Relaxed structures from a DFT study of atomic H adsorbed on Si-terminated CoSi2(111) precovered with 4.0 (Cp) per nm²

They can include metastable forms and reference structures, such as a clean host or a free molecule. Learned potentials proposed many of the starting structures, and made any amorphous part.

A slab (C30Co48H30Si96), relaxed in rev-vdW-DF2 with the first 72 atoms held:
204
Lattice="13.1029 0 0 -6.5515 11.3475 0 0 0 30" pbc="T T F"
Si 4.368 0 6
Si 10.919 0 6
Si 1.092 1.891 6
Si 7.643 1.891 6
Si -2.184 3.783 6
Si 4.368 3.783 6
Si 1.092 5.674 6
Si 7.643 5.674 6
Si -2.184 7.565 6
Si 4.368 7.565 6
Si -5.46 9.456 6
Si 1.092 9.456 6
Co 2.184 0 6.772
Co 8.735 0 6.772
Co -1.092 1.891 6.772
Co 5.46 1.891 6.772
Co 2.184 3.783 6.772
Co 8.735 3.783 6.772
Co -1.092 5.674 6.772
Co 5.459 5.674 6.772
Co -4.368 7.565 6.772
Co 2.184 7.565 6.772
Co -1.092 9.456 6.772
Co 5.459 9.456 6.772
Si 0 0 7.544
Si 6.551 0 7.544
Si 3.276 1.891 7.544
Si 9.827 1.891 7.544
Si 0 3.783 7.544
Si 6.551 3.783 7.544
Si -3.276 5.674 7.544
Si 3.276 5.674 7.544
Si 0 7.565 7.544
Si 6.551 7.565 7.544
Si -3.276 9.456 7.544
Si 3.276 9.456 7.544
Si 2.184 0 9.088
Si 8.735 0 9.088
Si -1.092 1.891 9.088
Si 5.46 1.891 9.088
Si 2.184 3.783 9.088
Si 8.735 3.783 9.088
Si -1.092 5.674 9.088
Si 5.459 5.674 9.088
Si -4.368 7.565 9.088
Si 2.184 7.565 9.088
Si -1.092 9.456 9.088
Si 5.459 9.456 9.088
Co 0 0 9.861
Co 6.551 0 9.861
Co 3.276 1.891 9.861
Co 9.827 1.891 9.861
Co 0 3.783 9.861
Co 6.551 3.783 9.861
Co -3.276 5.674 9.861
Co 3.276 5.674 9.861
Co 0 7.565 9.861
Co 6.551 7.565 9.861
Co -3.276 9.456 9.861
Co 3.276 9.456 9.861
Si 4.368 0 10.633
Si 10.919 0 10.633
Si 1.092 1.891 10.633
Si 7.643 1.891 10.633
Si -2.184 3.783 10.633
Si 4.368 3.783 10.633
Si 1.092 5.674 10.633
Si 7.643 5.674 10.633
Si -2.184 7.565 10.633
Si 4.368 7.565 10.633
Si -5.46 9.456 10.633
Si 1.092 9.456 10.633
Si -0.003 0.011 12.179
Si 3.273 1.889 12.175
Si 9.827 1.897 12.178
Si 0.02 3.788 12.169
Si 6.548 3.761 12.181
Si -3.279 5.702 12.168
Si 3.277 5.659 12.168
Si 0.018 7.574 12.18
Si 6.556 7.568 12.18
Si -3.272 9.441 12.171
Si 3.27 9.477 12.168
Si 0.018 11.339 12.184
Co -2.175 3.813 12.895
Co 1.114 5.661 12.943
Co 7.646 5.67 12.941
Co 4.35 7.577 12.896
Co -5.459 9.457 12.944
Co -2.181 11.345 12.916
Co 10.89 0.01 12.988
Co 1.104 1.913 12.995
Co 7.663 1.867 12.984
Co 4.348 3.774 12.989
Co -2.171 7.566 12.975
Co 1.12 9.474 13.003
Si -1.098 1.914 13.626
Si 5.459 5.681 13.626
Si 5.461 1.872 13.667
Si 8.737 3.79 13.659
Si -1.085 5.689 13.698
Si -4.364 7.563 13.718
Si 2.189 7.573 13.71
Si -1.084 9.455 13.661
Si 5.46 9.468 13.661
Si -4.359 11.338 13.661
Si 8.742 0.001 13.835
Si 2.197 3.771 13.804
Si 10.89 3.8 15.154
Si 1.098 5.677 15.181
Si 4.385 7.588 15.154
Si -2.193 11.33 15.238
Si 1.186 1.835 15.332
Si 7.661 1.875 15.318
Si 4.39 3.693 15.327
Si 7.66 5.656 15.282
Si -2.223 7.515 15.325
Si 1.19 9.439 15.34
Si 7.655 9.434 15.291
Si 4.362 11.321 15.336
Co 5.487 1.842 15.936
Co -1.065 1.904 15.875
Co 8.745 3.781 15.944
Co 5.45 5.66 15.885
Co -1.048 9.432 15.924
Co 5.46 9.437 15.935
Co -4.336 11.282 15.924
Co -1.062 5.616 16.027
Co 2.235 7.506 16.056
Co 8.677 7.543 16.069
Co 8.77 0.014 16.319
Co 2.204 3.761 16.266
Si -0.037 3.742 16.445
Si 3.346 5.682 16.46
Si 9.922 2.002 16.581
Si 6.476 7.549 16.57
Si -0.049 11.309 16.605
Si -3.25 5.63 16.743
Si -0.019 7.593 16.688
Si -3.2 9.44 16.738
Si 0.017 0.013 16.765
Si 6.567 3.813 16.8
Si 3.367 9.365 16.817
Si 3.346 1.778 16.893
C -0.053 5.12 18.005
C 2.106 6.399 18.001
C 1.144 4.124 18.062
C 2.409 4.87 18.062
C 0.568 6.53 18.191
C 8.617 7.538 18.152
C 2.695 11.244 18.311
C 1.225 11.326 18.386
H 5.055 11.158 18.465
C 9.423 6.298 18.551
C -3.643 8.752 18.551
H -1.978 10.884 18.623
C 12.645 0.083 18.697
H 9.834 0.729 18.718
H 7.332 0.933 18.683
H 1.046 3.27 18.739
H -0.823 4.866 18.741
H 2.701 6.94 18.744
H 7.628 7.533 18.653
C 3.083 9.847 18.749
H 2.228 0.833 18.831
H 5.519 3.094 18.817
C 6.342 3.837 18.768
H 3.185 4.537 18.761
C 3.21 1.337 18.867
H 8.842 5.494 19.02
H 5.094 5.733 19.023
H -4.19 9.573 19.037
H -0.873 2.276 19.107
C 0.791 10.103 19.085
C 4.327 0.419 19.209
H 0.323 6.922 19.194
C 1.851 9.291 19.317
H 4.009 9.714 19.321
C 5.905 5.114 19.4
C -2.568 6.831 19.363
C -2.539 8.184 19.351
H 6.795 9.381 19.382
H -0.239 9.89 19.35
C -0.412 1.354 19.459
H 8.075 2.507 19.473
C 7.473 3.399 19.632
C 6.723 10.443 19.605
H 1.799 8.339 19.841
C 3.27 2.359 19.947
H -1.87 6.203 19.918
H -1.817 8.795 19.894
H 2.535 3.14 20.111
C 4.979 0.881 20.315
C 6.671 5.365 20.497
C 7.645 4.296 20.643
C 0.205 1.132 20.655
C -5.973 11.08 20.741
H 5.856 0.436 20.785
C 4.31 2.078 20.782
H 6.582 6.226 21.16
H 0.387 1.873 21.434
H 8.4 4.238 21.427
H -5.456 10.623 21.585
H 4.599 2.654 21.661
